Relaxed crystal structures

Zn2Ni11O13 (Immm), relaxed in HSE06:
{"group": "Immm", "cell": {"a": 2.963, "b": 4.187, "c": 38.557}, "sites": [["Zn", "4i", 0, 0, 0.1537], ["Ni", "2a", 0, 0, 0], ["Ni", "4i", 0, 0, 0.0763], ["Ni", "4i", 0, 0, 0.2311], ["Ni", "4i", 0, 0, 0.3075], ["Ni", "4i", 0, 0, 0.3852], ["Ni", "4i", 0, 0, 0.4618], ["O", "2d", 0.5, 0, 0.5], ["O", "4j", 0.5, 0, 0.0381], ["O", "4j", 0.5, 0, 0.1142], ["O", "4j", 0.5, 0, 0.1931], ["O", "4j", 0.5, 0, 0.2694], ["O", "4j", 0.5, 0, 0.3464], ["O", "4j", 0.5, 0, 0.4234]]}

ZnV2O6 (C2/m), relaxed in HSE06:
{"group": "C2/m", "cell": {"a": 9.762, "b": 3.542, "c": 6.85, "beta": 99.73}, "sites": [["Zn", "2a", 0, 0, 0], ["V", "4i", 0.7565, 0, 0.3138], ["O", "4i", 0.9013, 0, 0.2268], ["O", "4i", 0.6243, 0, 0.1286], ["O", "4i", 0.2454, 0, 0.3944]]}

ZnHf2O5 (Cmcm), relaxed in HSE06:
{"group": "Cmcm", "cell": {"a": 3.953, "b": 10.314, "c": 10.537}, "sites": [["Zn", "4c", 0, 0.1758, 0.25], ["Hf", "8f", 0, 0.1387, 0.5684], ["O", "4c", 0, 0.7743, 0.25], ["O", "8f", 0, 0.0486, 0.1113], ["O", "8f", 0, 0.308, 0.0612]]}

Bi2ZnO4 (P4/ncc), relaxed in HSE06:
{"group": "P4/ncc", "origin": 2, "cell": {"a": 8.706, "c": 5.873}, "sites": [["Zn", "4c", 0.25, 0.25, 0.066], ["Bi", "8f", 0.9234, 0.0766, 0.25], ["O", "16g", 0.0505, 0.3609, 0.0874]]}

ZnGe2O5 (Cmcm), relaxed in HSE06:
{"group": "Cmcm", "cell": {"a": 3.553, "b": 9.738, "c": 9.848}, "sites": [["Zn", "4c", 0, 0.1873, 0.25], ["Ge", "8f", 0, 0.1297, 0.5641], ["O", "4c", 0, 0.7956, 0.25], ["O", "8f", 0, 0.0493, 0.1088], ["O", "8f", 0, 0.3137, 0.0517]]}

ZnCr2O5 (Cmcm), relaxed in HSE06:
{"group": "Cmcm", "cell": {"a": 3.558, "b": 9.588, "c": 10.046}, "sites": [["Zn", "4c", 0, 0.1924, 0.25], ["Cr", "8f", 0, 0.1298, 0.5663], ["O", "4c", 0, 0.7886, 0.25], ["O", "8f", 0, 0.0423, 0.1108], ["O", "8f", 0, 0.3183, 0.0512]]}
